Relaxed point defects in SrTa2O6 (Pnma)

Each is one defect in a periodic cell, named by the atoms that it adds and removes. Nearby atoms may have rearranged, and its site needn't be the most stable one. Unless it was free, the lattice is the bulk crystal's, which may come from another functional.

N in place of one O atom (NO47Sr8Ta16, charge +1, atomic moments summing to 1.4 μB), loosely relaxed in r2SCAN:
72
Lattice="0 7.6379 -5.625 0 7.6379 5.625 11.0438 0 0" pbc="T T T"
Ta 3.945 7.677 -5.441
O 8.701 7.277 -4.831
O 5.778 7.382 -4.409
O 0.299 7.382 -4.042
O 3.148 7.253 -3.604
O 9.651 9.548 -3.577
Ta 9.461 7.67 -3.019
Sr 5.947 9.548 -3.029
N 1.637 9.548 -2.863
Ta 1.578 3.8 -2.627
Sr 5.12 5.727 -2.607
O 9.441 5.732 -2.637
Ta 1.569 7.402 -2.574
Ta 1.567 11.695 -2.575
O 7.872 3.446 -2.028
O 7.878 8.021 -2.028
O 7.877 11.074 -2.028
O 1.416 5.636 -1.922
O 10.777 3.528 -1.605
O 10.807 7.887 -1.599
O 10.807 11.21 -1.599
O 5.26 3.55 -1.232
O 5.259 7.891 -1.233
O 5.258 11.206 -1.233
O 2.364 3.384 -0.814
O 6.969 5.727 -0.774
O 2.363 8.009 -0.829
O 2.363 11.086 -0.83
O 6.969 13.369 -0.774
Ta 7.096 3.845 -0.207
O 3.884 5.719 -0.193
Sr 10.556 5.712 -0.199
Ta 7.095 7.611 -0.21
Ta 7.094 11.486 -0.21
O 3.884 13.378 -0.194
Sr 10.556 13.384 -0.198
Sr 0.388 1.91 0.157
O 7.15 1.91 0.188
Ta 3.945 3.782 0.184
Ta 3.953 7.665 0.2
Sr 0.428 9.548 0.183
O 7.139 9.548 0.182
Ta 3.952 11.433 0.199
O 4.063 1.911 0.808
O 8.699 4.184 0.795
O 8.689 7.261 0.783
O 4.062 9.549 0.761
O 8.688 11.837 0.784
O 5.777 4.076 1.216
O 5.774 7.38 1.218
O 5.774 11.717 1.218
O 0.299 4.076 1.583
O 0.27 7.365 1.582
O 0.269 11.729 1.582
O 3.147 4.207 2.02
O 3.161 7.244 2.018
O 9.606 9.548 2.012
O 3.161 11.854 2.017
Ta 9.46 3.788 2.606
Ta 9.461 7.675 2.596
O 1.633 9.548 2.555
Sr 5.961 9.548 2.588
Ta 9.462 11.42 2.596
Sr 5.12 5.732 3.019
O 9.441 5.726 2.989
Ta 1.578 7.658 2.999
O 7.872 8.012 3.597
O 1.417 5.822 3.705
O 10.776 7.931 4.019
O 5.26 7.909 4.394
O 2.363 8.074 4.813
Ta 7.096 7.614 5.418

N in place of one O atom (NO47Sr8Ta16, charge +3, atomic moments summing to 1.5 μB), loosely relaxed in r2SCAN:
72
Lattice="0 7.6379 -5.625 0 7.6379 5.625 11.0438 0 0" pbc="T T T"
O 8.668 7.277 -4.791
O 5.673 7.475 -4.409
N 3.305 9.549 -4.212
O 0.314 7.417 -4.032
O 3.148 7.073 -3.657
O 9.618 9.548 -3.554
O 2.272 9.547 -3.474
Ta 9.49 7.667 -3.006
Sr 6.1 9.548 -2.962
Ta 1.584 3.782 -2.653
Sr 5.203 5.734 -2.628
O 9.469 5.736 -2.605
Ta 1.592 7.372 -2.564
Ta 1.591 11.724 -2.563
O 7.855 3.464 -1.992
O 7.918 7.997 -1.972
O 7.917 11.097 -1.972
O 1.439 5.66 -1.936
O 10.807 3.545 -1.601
O 10.882 7.918 -1.615
O 10.881 11.179 -1.613
O 5.213 3.528 -1.195
O 5.285 7.925 -1.232
O 5.284 11.17 -1.232
O 2.422 8.116 -0.93
O 2.422 10.976 -0.931
O 2.383 3.381 -0.813
O 6.926 5.719 -0.705
O 6.927 13.376 -0.704
O 3.842 5.791 -0.362
O 3.843 13.304 -0.363
Ta 7.082 3.833 -0.191
Sr 10.55 5.709 -0.175
Ta 7.113 7.612 -0.175
Ta 7.112 11.483 -0.175
Sr 10.55 13.385 -0.174
Ta 3.896 4.028 0.144
Ta 3.897 15.067 0.144
Sr 0.337 1.909 0.159
O 7.145 1.91 0.212
Ta 3.967 7.744 0.178
Sr 0.38 9.547 0.191
O 7.138 9.547 0.224
Ta 3.966 11.35 0.177
O 8.665 4.183 0.837
O 8.695 7.251 0.821
O 4.057 9.547 0.828
O 8.693 11.846 0.824
O 5.672 3.981 1.217
O 5.736 7.383 1.213
O 5.735 11.712 1.212
O 0.313 4.039 1.594
O 0.268 7.371 1.587
O 0.268 11.722 1.587
O 3.126 7.224 1.944
O 3.126 11.872 1.943
O 3.146 4.386 1.968
O 9.597 9.547 2.067
O 1.665 9.547 2.534
Ta 9.49 3.788 2.62
Ta 9.46 7.668 2.629
Sr 5.959 9.548 2.631
Ta 9.461 11.424 2.629
Sr 5.205 5.723 2.996
O 9.468 5.721 3.02
Ta 1.583 7.674 2.972
O 7.855 7.992 3.632
O 1.439 5.797 3.691
O 10.806 7.913 4.023
O 5.213 7.929 4.43
O 2.382 8.074 4.813
Ta 7.083 7.625 5.435

N in place of one O atom (NO47Sr8Ta16, charge +2, atomic moments summing to 0.7 μB), loosely relaxed in r2SCAN:
72
Lattice="0 7.6379 -5.625 0 7.6379 5.625 11.0438 0 0" pbc="T T T"
Ta 3.885 7.498 -5.436
O 8.677 7.262 -4.814
O 5.705 7.466 -4.396
O 0.31 7.426 -4.062
O 3.188 7.045 -3.637
O 9.61 9.547 -3.6
N 2.342 9.547 -3.448
Ta 9.493 7.673 -3.029
Sr 6.052 9.547 -2.972
Ta 1.586 3.818 -2.651
Sr 5.167 5.712 -2.617
O 9.469 5.745 -2.614
Ta 1.62 7.485 -2.624
Ta 1.619 11.61 -2.624
O 7.851 3.47 -2.009
O 1.463 5.702 -2.019
O 7.917 8.003 -1.994
O 7.916 11.091 -1.994
O 10.797 3.568 -1.606
O 10.88 7.956 -1.647
O 10.879 11.141 -1.645
O 5.209 3.498 -1.171
O 5.28 7.908 -1.238
O 5.28 11.186 -1.238
O 2.402 8.098 -0.891
O 2.401 10.995 -0.892
O 2.364 3.415 -0.817
O 6.923 5.716 -0.725
O 6.923 13.378 -0.725
O 3.859 5.756 -0.304
O 3.86 13.338 -0.305
Ta 7.082 3.834 -0.191
Sr 10.603 5.728 -0.213
Ta 7.113 7.608 -0.193
Ta 7.112 11.488 -0.192
Sr 10.603 13.366 -0.213
Sr 0.383 1.91 0.125
O 7.165 1.91 0.206
Ta 3.885 3.958 0.19
Ta 3.96 7.723 0.174
Sr 0.397 9.547 0.209
O 7.141 9.547 0.197
Ta 3.959 11.371 0.172
O 8.675 4.198 0.813
O 8.7 7.249 0.802
O 4.078 9.548 0.796
O 8.698 11.848 0.804
O 5.704 3.991 1.23
O 5.756 7.385 1.211
O 5.756 11.71 1.21
O 3.37 1.91 1.295
O 0.309 4.031 1.563
O 0.263 7.376 1.574
O 0.263 11.717 1.573
O 3.187 4.413 1.989
O 3.151 7.249 1.954
O 3.15 11.847 1.953
O 9.59 9.547 2.068
Ta 9.492 3.782 2.597
Ta 9.46 7.661 2.618
O 1.642 9.547 2.576
Sr 5.952 9.548 2.622
Ta 9.461 11.431 2.618
Sr 5.168 5.744 3.008
O 9.468 5.712 3.012
Ta 1.585 7.638 2.974
O 1.463 5.755 3.607
O 7.851 7.986 3.615
O 10.796 7.89 4.018
O 5.209 7.958 4.453
O 2.362 8.04 4.81
Ta 7.083 7.624 5.435

N in place of one O atom (NO95Sr16Ta32, charge -1), loosely relaxed in r2SCAN:
144
Lattice="11.0438 -7.6379 0 -11.0438 -7.6379 0 0 -7.6379 -11.2501" pbc="T T T"
Ta 3.948 -15.271 -11.05
O -3.895 -13.372 -11.058
O 7.161 -13.373 -11.054
Ta 3.948 -11.474 -11.051
Sr 0.473 -21.011 -11.028
Ta 3.953 -19.203 -11.009
Ta -7.092 -15.174 -11.006
Sr 0.446 -13.374 -11.03
O -2.352 -18.721 -10.458
O -2.353 -15.662 -10.461
O 8.693 -15.664 -10.457
O 4.087 -13.377 -10.471
O -2.352 -11.084 -10.461
N -6.994 -13.371 -10.419
O -5.243 -15.568 -10.012
O 5.794 -15.54 -10.019
O -5.242 -11.175 -10.013
O 5.793 -11.206 -10.019
O 0.264 -18.84 -9.659
O 0.265 -15.549 -9.664
O 0.267 -11.198 -9.663
O 0.264 -7.906 -9.659
O 3.145 -18.665 -9.217
O -7.9 -15.721 -9.217
O 3.164 -15.65 -9.217
O -1.437 -13.373 -9.217
O 9.612 -13.373 -9.214
O 3.165 -11.099 -9.216
Ta -1.575 -15.256 -8.654
Sr -5.07 -13.372 -8.655
Sr 5.939 -13.373 -8.665
Ta -1.573 -11.491 -8.654
Ta -1.574 -19.132 -8.647
O -9.427 -13.373 -8.601
O 1.606 -13.374 -8.613
Ta -1.573 -7.615 -8.646
Ta 1.577 -19.064 -8.224
O -1.625 -17.192 -8.247
Sr 5.079 -17.183 -8.229
Ta 1.572 -15.314 -8.222
Ta 1.572 -11.434 -8.222
O -1.624 -9.554 -8.247
Sr 5.078 -9.56 -8.228
Ta 1.577 -7.682 -8.223
O 1.419 -17.188 -7.637
O -3.164 -14.905 -7.646
O 7.873 -14.9 -7.649
O -3.164 -11.839 -7.646
O 7.872 -11.846 -7.648
O 1.42 -9.56 -7.637
O -0.274 -19.36 -7.204
O -0.27 -15.019 -7.21
O -0.269 -11.728 -7.209
O -0.273 -7.386 -7.203
O -5.786 -15.022 -6.852
O -5.786 -11.721 -6.852
O 5.254 -15.016 -6.849
O 5.255 -11.728 -6.848
O 2.354 -14.9 -6.408
O -8.689 -11.839 -6.408
O 2.355 -11.846 -6.407
O -4.089 -9.552 -6.405
O 6.955 -9.555 -6.405
O 2.355 -7.269 -6.408
Sr -0.447 -17.19 -5.839
Ta -3.952 -15.312 -5.837
Ta -3.952 -11.433 -5.837
Ta 7.091 -11.435 -5.837
O -7.145 -9.552 -5.815
Sr -0.447 -9.556 -5.839
O 3.899 -9.555 -5.814
Ta -3.953 -7.671 -5.838
Ta 3.948 -15.253 -5.41
O -3.903 -13.372 -5.44
Sr 0.432 -13.373 -5.41
O 7.141 -13.372 -5.433
Ta -7.094 -11.491 -5.412
Ta 3.948 -11.492 -5.408
Ta 3.95 -7.616 -5.412
Sr 0.433 -5.735 -5.414
O -2.361 -15.662 -4.835
O -6.953 -13.372 -4.848
O 4.089 -13.373 -4.84
O -2.361 -11.082 -4.835
O 8.682 -11.082 -4.836
O -2.362 -8.024 -4.836
O -5.258 -11.198 -4.397
O 5.785 -11.198 -4.397
O -5.259 -7.908 -4.398
O 5.786 -7.91 -4.397
O 0.257 -15.542 -4.041
O 0.256 -11.203 -4.041
O 0.258 -7.904 -4.043
O 0.258 -3.566 -4.043
O -1.437 -13.372 -3.599
O -7.875 -11.083 -3.602
O 3.169 -11.079 -3.6
O -7.874 -8.027 -3.601
O 3.169 -8.024 -3.601
O -1.439 -5.735 -3.599
Ta -1.57 -15.252 -3.023
Sr -5.078 -13.372 -3.028
O 1.622 -13.373 -3.013
Ta -1.571 -11.493 -3.023
Ta -1.576 -7.614 -3.023
Sr -5.085 -5.734 -3.021
O 1.617 -5.735 -3.022
Ta -1.575 -3.856 -3.023
Ta 1.577 -15.311 -2.597
Ta 1.577 -11.434 -2.598
Sr -5.964 -9.553 -2.57
O -1.621 -9.554 -2.626
Sr 5.08 -9.552 -2.571
O 9.423 -9.554 -2.627
Ta 1.572 -7.67 -2.603
Ta 1.572 -3.8 -2.602
O -9.623 -9.56 -2.051
O 1.421 -9.549 -2.05
O -3.161 -11.849 -2.022
O -3.164 -7.262 -2.024
O 7.883 -7.259 -2.023
O -3.164 -4.208 -2.024
O -0.265 -15.015 -1.585
O -0.265 -11.73 -1.585
O -0.267 -7.377 -1.586
O -0.267 -4.093 -1.587
O -5.77 -11.739 -1.23
O 5.275 -11.714 -1.225
O -5.768 -7.392 -1.226
O 5.274 -7.37 -1.23
O 2.342 -11.814 -0.803
O -4.068 -9.559 -0.783
O 6.976 -9.549 -0.783
O -8.704 -7.293 -0.803
O 2.346 -7.255 -0.8
O 2.347 -4.219 -0.8
Ta -3.951 -11.436 -0.208
O -7.136 -9.595 -0.196
Sr -0.437 -9.555 -0.217
O 3.908 -9.523 -0.192
Ta -3.966 -7.676 -0.209
Ta 7.095 -7.671 -0.207
Ta -3.964 -3.793 -0.209
Sr -0.436 -1.915 -0.217

N in place of one O atom (NO95Sr16Ta32, atomic moments summing to 0.7 μB), relaxed in r2SCAN:
144
Lattice="11.0438 -7.6379 0 -11.0438 -7.6379 0 0 -7.6379 -11.2501" pbc="T T T"
Ta 3.945 -15.232 -11.05
O 7.148 -13.366 -11.06
Sr 0.446 -21.005 -11.04
Ta 3.935 -19.077 -11.045
Ta -7.109 -15.294 -11.045
O -3.913 -13.366 -11.044
Sr 0.426 -13.366 -11.038
Ta 3.945 -11.502 -11.05
O -2.359 -18.71 -10.462
O -2.348 -15.654 -10.461
O 8.685 -15.661 -10.462
O 4.084 -13.366 -10.454
O -2.347 -11.079 -10.462
N -6.951 -13.366 -10.444
O -5.247 -15.59 -10.025
O 5.782 -15.536 -10.03
O 5.782 -11.198 -10.03
O -5.247 -11.142 -10.025
O 0.259 -18.832 -9.666
O 0.267 -15.539 -9.666
O 0.267 -11.194 -9.667
O 0.259 -7.901 -9.665
O 3.159 -18.711 -9.232
O -7.884 -15.66 -9.232
O 3.166 -15.661 -9.236
O -1.436 -13.367 -9.211
O 9.604 -13.367 -9.22
O 3.166 -11.072 -9.236
Ta -1.578 -19.125 -8.654
Sr 5.96 -13.367 -8.654
Ta -1.578 -7.609 -8.653
Ta -1.566 -15.25 -8.645
O -9.414 -13.367 -8.637
Sr -5.058 -13.367 -8.641
O 1.622 -13.367 -8.631
Ta -1.566 -11.485 -8.646
Ta 1.562 -19.067 -8.224
O -1.618 -17.188 -8.247
Sr 5.089 -17.178 -8.216
Ta 1.579 -15.304 -8.232
Ta 1.579 -11.429 -8.232
Sr 5.089 -9.555 -8.216
O -1.618 -9.546 -8.248
Ta 1.562 -7.667 -8.224
O 1.44 -17.187 -7.664
O 1.44 -9.546 -7.664
O -3.16 -14.902 -7.645
O 7.876 -14.896 -7.648
O -3.16 -11.832 -7.645
O 7.876 -11.837 -7.648
O -0.264 -19.361 -7.214
O -0.258 -15.016 -7.21
O -0.258 -11.717 -7.211
O -0.264 -7.372 -7.214
O -5.786 -15.017 -6.854
O 5.257 -15.011 -6.85
O -5.786 -11.715 -6.855
O 5.257 -11.721 -6.85
O 2.357 -14.896 -6.418
O -8.695 -11.839 -6.417
O 2.357 -11.837 -6.419
O -4.087 -9.545 -6.402
O 6.957 -9.55 -6.402
O 2.348 -7.255 -6.417
Sr -0.436 -17.187 -5.839
Ta -3.951 -15.307 -5.835
Ta -3.951 -11.426 -5.836
Ta 7.093 -11.429 -5.833
O -7.146 -9.547 -5.816
Sr -0.436 -9.546 -5.839
O 3.898 -9.547 -5.816
Ta -3.951 -7.666 -5.833
Ta 3.947 -15.247 -5.413
O -3.903 -13.366 -5.442
Sr 0.437 -13.366 -5.407
O 7.141 -13.366 -5.434
Ta -7.098 -11.486 -5.42
Ta 3.947 -11.486 -5.413
Ta 3.946 -7.608 -5.42
Sr 0.422 -5.728 -5.404
O -6.958 -13.366 -4.853
O -2.358 -15.658 -4.837
O 4.082 -13.366 -4.844
O -2.358 -11.075 -4.837
O 8.685 -11.077 -4.834
O -2.358 -8.018 -4.834
O -5.262 -11.195 -4.4
O 5.784 -11.195 -4.395
O -5.26 -7.9 -4.395
O 5.781 -7.9 -4.4
O 0.26 -15.538 -4.042
O 0.26 -11.194 -4.042
O 0.253 -7.895 -4.042
O 0.253 -3.561 -4.042
O -1.441 -13.366 -3.595
O -7.88 -11.08 -3.607
O 3.166 -11.074 -3.602
O -7.877 -8.02 -3.601
O 3.164 -8.014 -3.607
O -1.45 -5.728 -3.587
Ta -1.576 -15.246 -3.024
Sr -5.084 -13.366 -3.037
O 1.622 -13.366 -2.991
Ta -1.576 -11.486 -3.024
Ta -1.583 -7.609 -3.018
Sr -5.087 -5.728 -3.025
O 1.613 -5.728 -3.02
Ta -1.583 -3.847 -3.018
Ta 1.57 -15.307 -2.603
Ta 1.57 -11.424 -2.602
Sr -5.958 -9.555 -2.604
O -1.627 -9.548 -2.623
Sr 5.086 -9.539 -2.604
O 9.417 -9.547 -2.622
Ta 1.567 -7.662 -2.609
Ta 1.567 -3.793 -2.608
O -3.171 -11.838 -2.027
O -9.619 -9.555 -2.048
O 1.424 -9.538 -2.048
O -3.178 -7.262 -2.019
O 7.872 -7.256 -2.027
O -3.178 -4.195 -2.018
O -0.271 -15.013 -1.588
O -0.271 -11.72 -1.587
O -0.27 -7.373 -1.587
O -0.27 -4.083 -1.586
O -5.784 -11.736 -1.233
O 5.241 -11.741 -1.208
O -5.803 -7.353 -1.208
O 5.26 -7.358 -1.232
O 2.326 -11.791 -0.784
O -4.094 -9.547 -0.79
O 6.95 -9.547 -0.79
O -8.718 -7.303 -0.784
O 2.348 -7.236 -0.798
O 2.348 -4.219 -0.798
Ta -3.952 -11.428 -0.214
O -7.155 -9.588 -0.229
Sr -0.431 -9.549 -0.221
O 3.889 -9.506 -0.23
Ta -3.949 -7.672 -0.195
Ta 7.092 -7.666 -0.214
Ta -3.949 -3.785 -0.195
Sr -0.43 -1.908 -0.221
